Relaxed structures from a DFT study of interstitial H in amorphous In-Ga-Zn oxide (In:Ga:Zn = 3:1:2)

They can include metastable forms and reference structures, such as a clean host or a free molecule. Learned potentials proposed many of the starting structures, and made any amorphous part.

A periodic cell (Ga12HIn36O96Zn24, charge -1), relaxed in r2SCAN:
169
Lattice="12.8724 0 0 0 12.8724 0 0 0 12.8724" pbc="T T T"
O 8.261 9.327 0.02
O 4.698 2.134 0.246
O 0.615 3.03 0.162
O 8.882 5.097 0.27
In 2.548 11.964 0.29
Zn 8.121 11.26 0.429
In 11.59 11.918 0.392
In 1.675 7.574 0.47
O 3.903 10.506 0.544
Zn 2.321 2.065 0.641
Ga 11.807 2.444 0.941
Ga 7.135 5.239 1.117
In 5.821 0.671 1.186
Zn 8.435 2.335 1.236
O 11.861 5.066 1.167
O 7.306 7.048 1.181
Ga 11.823 8.723 1.341
O 12.128 0.675 1.493
Ga 4.877 7.376 1.474
In 4.684 3.81 1.595
Ga 0.805 4.473 1.61
O 10.283 7.734 1.592
O 2.615 3.65 1.84
O 7.046 3.614 1.932
Zn 10.095 4.921 1.852
O 3.094 7.331 1.87
O 11.574 10.453 1.935
O 2.32 0.522 1.952
O 10.146 2.836 1.984
In 7.52 8.921 2.063
O 7.385 10.951 2.11
O 5.38 5.706 2.243
O 0.508 8.248 2.228
O 7.537 0.992 2.344
Zn 4.578 10.508 2.306
O 5.488 8.737 2.579
O 12.668 2.939 2.677
O 5.06 12.364 2.736
O 4.947 2.323 3.107
In 0.514 0.938 3.278
O 1.171 5.34 3.303
O 9.102 5.471 3.358
In 3.649 0.797 3.623
In 2.06 8.092 3.564
Ga 10.926 2.766 3.666
In 10.053 7.343 3.747
O 3.28 9.912 3.656
In 7.17 12.2 3.738
In 6.925 2.588 3.78
O 8.245 8.52 3.932
Zn 2.442 3.942 3.955
In 12.244 10.381 4.116
O 0.834 11.885 4.061
Zn 5.644 5.729 4.192
In 12.419 5.862 4.519
O 9.086 11.708 4.492
O 11.615 1.304 4.593
O 2.131 2.001 4.594
O 8.98 2.615 4.635
In 5.012 8.933 4.711
O 10.643 9.205 4.65
O 4.029 4.711 4.806
O 3.433 7.403 4.894
Ga 8.891 9.943 4.889
O 6.361 10.618 4.898
O 11.242 4.038 5.02
O 6.826 4.278 5.12
O 0.882 9.148 5.075
O 6.889 0.895 5.192
Zn 10.542 12.686 5.207
In 8.995 4.693 5.33
O 6.061 7.224 5.308
In 2.314 10.86 5.278
O 3.596 12.616 5.483
O 9.335 6.736 5.854
O 11.655 11.349 6.041
Ga 8.261 1.672 6.136
Ga 3.281 6.058 6.104
Zn 5.2 3.845 6.152
O 1.754 4.918 6.169
Zn 5.263 11.622 6.155
O 4.061 10.029 6.355
In 2.818 1.381 6.649
In 11.316 2.507 6.556
H 2.057 4.086 6.609
O 12.68 6.693 6.613
In 7.6 7.581 6.585
O 9.854 0.952 6.716
O 8.527 9.652 6.75
O 4.753 2.164 6.854
Zn 10.833 7.201 6.929
In 0.689 8.611 7.191
Zn 10.313 10.402 7.233
O 0.224 1.138 7.3
O 9.454 3.909 7.281
O 1.487 10.72 7.28
O 4.506 5.332 7.365
O 2.582 7.433 7.507
Zn 4.195 8.674 7.665
O 11.436 8.927 7.723
O 7.551 2.151 7.801
O 12.428 3.833 7.82
Zn 0.725 5.487 7.814
In 12.707 11.977 7.815
O 2.332 3.031 7.902
O 6.101 11.964 7.864
O 6.175 8.409 7.968
O 7.432 5.82 8.062
In 5.764 1.128 8.309
O 3.22 0.376 8.544
Ga 0.684 2.487 8.483
Ga 7.71 3.936 8.487
In 7.155 10.29 8.521
O 10.744 11.846 8.546
Zn 9.57 0.723 8.636
Zn 5.694 6.495 8.555
O 10.314 6.52 8.708
In 10.754 4.429 9.05
In 2.853 11.232 8.968
In 3.771 4.329 9.078
O 10.696 2.204 9.232
O 5.961 3.72 9.425
O 3.523 9.274 9.386
O 1.798 5.331 9.463
O 0.476 8.243 9.463
Zn 8.6 6.368 9.703
In 2.455 7.365 9.729
In 11.027 8.276 9.724
O 8.839 9.657 9.674
O 0.866 11.48 9.713
O 8.438 12.708 9.887
O 8.813 4.348 9.995
O 4.397 6.331 9.984
O 0.506 2.13 10.26
O 5.38 1.081 10.354
Zn 3.346 1.221 10.405
O 6.099 10.236 10.489
In 10.017 11.368 10.474
O 12.131 4.667 10.666
Ga 11.546 1.855 10.803
O 3.313 3.228 10.794
O 7.469 7.137 11.016
O 11.341 9.896 11.004
O 3.64 11.563 10.957
Zn 5.565 12.082 10.976
Zn 0.761 0.002 11.051
Zn 7.52 9.107 11.117
In 0.539 9.725 11.077
O 11.713 0.074 11.242
In 1.275 4.019 11.2
O 10.35 6.982 11.295
In 5.747 2.968 11.413
Zn 5.675 6.415 11.49
In 4.239 9.539 11.508
Zn 8.176 0.594 11.599
O 2.295 8.543 11.598
Zn 9.146 3.713 11.787
O 2.265 0.8 11.987
O 7.753 2.345 12.221
In 11.973 6.043 12.217
O 10.728 2.603 12.252
O 9.594 12.105 12.487
O 6.684 12.462 12.518
O 5.829 4.777 12.594
O 4.973 7.859 12.568
O 12.601 8.112 12.596
O 0.679 11.224 12.593
O 1.261 5.595 12.743
In 8.961 7.295 12.764

A periodic cell (Ga12HIn36O96Zn24, charge -1), relaxed in HSE06:
169
Lattice="12.8724 0 0 0 12.8724 0 0 0 12.8724" pbc="T T T"
O 8.243 9.313 0.024
O 4.749 2.135 0.25
O 0.61 3.034 0.163
O 8.876 5.099 0.27
In 2.526 11.967 0.303
Zn 8.117 11.243 0.424
In 11.594 11.921 0.403
In 1.67 7.557 0.463
O 3.892 10.533 0.54
Zn 2.295 2.058 0.648
Ga 11.808 2.439 0.952
Ga 7.126 5.242 1.106
In 5.842 0.655 1.172
O 11.863 5.057 1.177
O 7.316 7.047 1.189
Zn 8.427 2.351 1.252
Ga 11.839 8.712 1.352
O 12.124 0.669 1.502
Ga 4.868 7.377 1.471
In 4.694 3.799 1.599
Ga 0.808 4.461 1.611
O 10.297 7.728 1.581
O 2.629 3.646 1.827
O 7.043 3.627 1.946
Zn 10.085 4.914 1.85
O 3.088 7.355 1.861
O 11.608 10.446 1.933
O 2.305 0.517 1.962
O 10.15 2.834 1.992
In 7.499 8.925 2.061
O 7.364 10.954 2.104
O 5.368 5.706 2.229
O 0.523 8.22 2.222
O 7.526 0.997 2.347
Zn 4.582 10.524 2.302
O 5.477 8.739 2.575
O 12.669 2.916 2.679
O 5.05 12.393 2.715
O 4.938 2.348 3.137
In 0.505 0.932 3.291
O 1.155 5.303 3.307
O 9.11 5.472 3.369
In 3.648 0.812 3.612
In 2.078 8.132 3.552
Ga 10.929 2.76 3.669
In 10.058 7.337 3.734
O 3.279 9.933 3.657
In 7.18 12.199 3.738
In 6.921 2.587 3.784
O 8.274 8.538 3.9
Zn 2.446 3.937 3.964
In 12.249 10.386 4.129
O 0.823 11.89 4.079
Zn 5.654 5.729 4.187
In 12.399 5.869 4.476
O 9.09 11.698 4.476
O 11.607 1.299 4.595
O 2.138 1.991 4.601
O 8.977 2.63 4.636
O 10.666 9.197 4.629
In 5.002 8.946 4.706
O 4.035 4.727 4.812
O 3.419 7.42 4.899
Ga 8.937 9.934 4.877
O 6.316 10.643 4.867
O 11.248 4.029 5.014
O 6.828 4.273 5.121
O 0.893 9.164 5.064
O 6.917 0.902 5.184
Zn 10.526 12.688 5.233
In 9 4.697 5.327
O 6.07 7.25 5.281
In 2.312 10.873 5.282
O 3.585 12.629 5.47
O 9.317 6.737 5.86
O 11.634 11.336 6.048
Ga 8.266 1.706 6.141
Ga 3.285 6.062 6.098
Zn 5.25 11.634 6.148
Zn 5.196 3.847 6.156
O 1.784 4.903 6.186
O 4.052 10.039 6.344
In 11.318 2.517 6.545
H 2.084 4.08 6.638
O 12.693 6.69 6.589
In 7.592 7.599 6.57
O 9.85 0.978 6.722
In 2.848 1.383 6.653
O 8.524 9.644 6.723
O 4.766 2.159 6.876
Zn 10.838 7.174 6.919
In 0.691 8.6 7.164
O 0.165 1.13 7.319
O 9.465 3.912 7.273
Zn 10.309 10.366 7.267
O 1.472 10.713 7.277
O 4.498 5.331 7.375
O 2.572 7.441 7.506
Zn 4.17 8.696 7.663
O 11.452 8.897 7.724
O 7.533 2.195 7.786
O 12.425 3.822 7.824
Zn 0.729 5.474 7.796
In 12.699 11.966 7.806
O 2.325 3.015 7.898
O 6.159 8.415 7.946
O 6.099 11.975 7.86
O 7.442 5.835 8.071
In 5.797 1.135 8.314
O 3.165 0.364 8.542
Ga 0.678 2.47 8.479
Ga 7.713 3.958 8.496
Zn 5.697 6.496 8.548
In 7.107 10.288 8.524
Zn 9.63 0.71 8.644
O 10.755 11.827 8.555
O 10.349 6.496 8.716
In 2.822 11.233 8.981
In 3.766 4.344 9.093
In 10.762 4.408 9.055
O 10.701 2.214 9.267
O 3.497 9.283 9.386
O 5.965 3.74 9.452
O 1.802 5.342 9.462
O 0.49 8.233 9.469
Zn 8.625 6.369 9.713
In 2.459 7.368 9.722
In 11.139 8.194 9.722
O 8.768 9.707 9.658
O 0.849 11.465 9.713
O 8.479 12.732 9.896
O 8.827 4.35 9.992
O 4.397 6.343 9.979
O 5.372 1.09 10.338
O 0.508 2.139 10.259
Zn 3.336 1.239 10.396
O 6.06 10.225 10.497
In 9.999 11.328 10.464
O 12.137 4.687 10.672
Ga 11.56 1.853 10.823
O 3.286 3.239 10.786
O 11.344 9.86 10.937
O 7.479 7.136 11.021
O 3.625 11.558 10.951
Zn 5.545 12.083 10.98
Zn 7.5 9.105 11.113
In 0.534 9.724 11.084
Zn 0.76 12.864 11.052
In 1.264 4.028 11.195
O 11.722 0.081 11.27
O 10.359 6.976 11.309
In 5.775 2.963 11.418
Zn 5.675 6.421 11.493
In 4.215 9.545 11.515
Zn 8.206 0.587 11.61
O 2.284 8.538 11.599
Zn 9.155 3.715 11.787
O 2.269 0.789 11.994
O 7.769 2.342 12.224
In 11.967 6.031 12.241
O 10.741 2.61 12.262
O 9.615 12.055 12.483
O 6.695 12.463 12.504
O 5.834 4.773 12.59
O 4.963 7.865 12.569
O 12.604 8.104 12.598
O 0.673 11.218 12.593
O 1.253 5.589 12.749
In 8.962 7.3 12.768

A periodic cell (Ga12In36O96Zn24), relaxed in r2SCAN:
168
Lattice="12.8724 0 0 0 12.8724 0 0 0 12.8724" pbc="T T T"
O 8.241 9.32 0.021
O 0.663 3.031 0.184
O 8.875 5.085 0.227
O 4.716 2.127 0.299
In 2.54 11.973 0.275
Zn 8.142 11.275 0.418
In 11.592 11.965 0.389
In 1.634 7.61 0.483
O 3.876 10.498 0.559
Zn 2.359 2.067 0.652
Ga 11.823 2.489 0.946
O 11.879 4.991 1.093
Ga 7.127 5.275 1.077
In 5.83 0.595 1.16
Zn 8.414 2.345 1.237
Ga 11.838 8.779 1.325
O 12.145 0.714 1.489
O 7.611 6.996 1.47
Ga 4.749 7.374 1.504
In 4.718 3.812 1.623
Ga 0.825 4.491 1.594
O 10.394 7.671 1.569
Zn 10.103 4.86 1.743
O 2.633 3.685 1.874
O 3.001 7.259 1.903
O 11.514 10.487 1.922
O 2.313 0.532 1.958
O 10.143 2.811 1.986
O 7.091 3.681 1.976
In 7.33 8.996 1.968
O 7.253 11.027 2.035
O 5.399 5.75 2.203
O 7.503 1.013 2.349
O 0.5 8.361 2.255
Zn 4.477 10.545 2.348
O 5.375 8.735 2.587
O 12.662 2.975 2.718
O 5.02 12.391 2.748
O 4.924 2.397 3.195
In 0.505 0.939 3.278
O 1.149 5.438 3.264
O 9.585 5.4 3.466
In 3.642 0.825 3.634
In 9.742 7.417 3.58
In 2.022 8.062 3.609
Ga 10.902 2.763 3.685
O 3.225 9.905 3.689
In 7.155 12.201 3.745
In 6.929 2.601 3.79
Zn 2.558 3.911 3.942
O 8.118 8.679 3.85
In 12.236 10.328 4.085
O 0.791 11.872 4.067
Zn 5.688 5.779 4.164
O 9.099 11.686 4.428
O 10.64 9.065 4.543
O 11.608 1.293 4.601
O 2.113 2.019 4.588
O 9.021 2.646 4.644
In 4.99 8.958 4.741
O 4.103 4.749 4.763
O 3.439 7.418 4.926
Ga 8.943 9.941 4.879
O 6.273 10.677 4.894
In 0.036 5.293 4.958
O 11.319 3.974 5.109
O 6.885 4.334 5.1
O 0.846 9.11 5.097
O 6.923 0.918 5.184
Zn 10.541 12.664 5.181
O 6.107 7.265 5.273
In 2.275 10.877 5.294
In 9.038 4.699 5.387
O 3.549 12.649 5.501
O 9.314 6.779 5.764
O 1.765 4.898 6.048
O 11.597 11.277 6.01
Ga 8.277 1.69 6.144
Zn 5.244 3.889 6.139
Ga 3.265 6.004 6.063
Zn 5.196 11.654 6.174
O 4.02 10.041 6.39
In 11.345 2.411 6.619
O 12.609 6.601 6.586
In 7.593 7.583 6.619
O 9.841 0.913 6.712
In 2.823 1.472 6.651
O 8.534 9.634 6.714
O 4.776 2.209 6.832
Zn 10.789 7.206 6.892
In 0.676 8.563 7.187
O 0.211 1.114 7.326
O 9.47 3.903 7.299
Zn 10.284 10.381 7.28
O 1.457 10.693 7.282
O 4.499 5.345 7.358
O 2.519 7.396 7.525
Zn 4.145 8.646 7.66
O 11.442 8.896 7.691
O 7.55 2.164 7.801
O 12.465 3.813 7.812
Zn 0.922 5.347 7.772
In 12.694 11.938 7.796
O 6.097 11.977 7.858
O 6.146 8.416 7.961
O 2.372 2.96 8.076
O 7.443 5.84 8.072
In 5.746 1.138 8.296
O 3.277 0.359 8.52
Ga 0.692 2.459 8.521
Ga 7.715 3.941 8.505
In 7.115 10.298 8.522
O 10.744 11.832 8.54
Zn 9.561 0.714 8.637
Zn 5.686 6.494 8.552
O 10.292 6.524 8.683
In 10.789 4.444 9.031
In 2.86 11.228 8.951
In 3.79 4.316 9.082
O 10.721 2.191 9.199
O 5.974 3.746 9.44
O 3.506 9.261 9.388
O 1.837 5.323 9.499
O 0.464 8.232 9.476
O 8.81 9.669 9.643
Zn 8.614 6.361 9.749
In 2.446 7.361 9.749
In 11.071 8.238 9.707
O 0.874 11.488 9.707
O 8.439 12.7 9.881
O 8.844 4.345 9.985
O 4.406 6.351 9.994
O 5.378 1.093 10.347
O 0.497 2.121 10.3
Zn 3.337 1.242 10.368
O 6.083 10.219 10.495
In 10.012 11.357 10.471
O 12.159 4.674 10.646
Ga 11.535 1.842 10.797
O 3.366 3.245 10.849
Zn 5.543 12.082 10.947
Zn 0.767 0.02 11.039
O 11.336 9.877 10.963
O 3.63 11.545 10.958
O 7.485 7.126 11.08
Zn 7.524 9.099 11.098
In 0.541 9.748 11.065
O 11.71 0.061 11.228
In 1.3 4.013 11.215
O 10.353 6.973 11.285
In 5.714 2.967 11.423
Zn 5.663 6.424 11.49
In 4.239 9.536 11.52
Zn 8.162 0.61 11.573
O 2.302 8.545 11.614
Zn 9.146 3.687 11.766
O 2.284 0.809 11.975
O 7.738 2.348 12.227
O 10.74 2.606 12.246
In 11.993 6.047 12.194
O 9.599 12.112 12.477
O 6.689 12.451 12.468
O 5.831 4.79 12.599
O 5.05 7.877 12.634
O 12.596 8.135 12.588
O 0.666 11.229 12.595
O 1.273 5.619 12.743
In 9.002 7.309 12.79
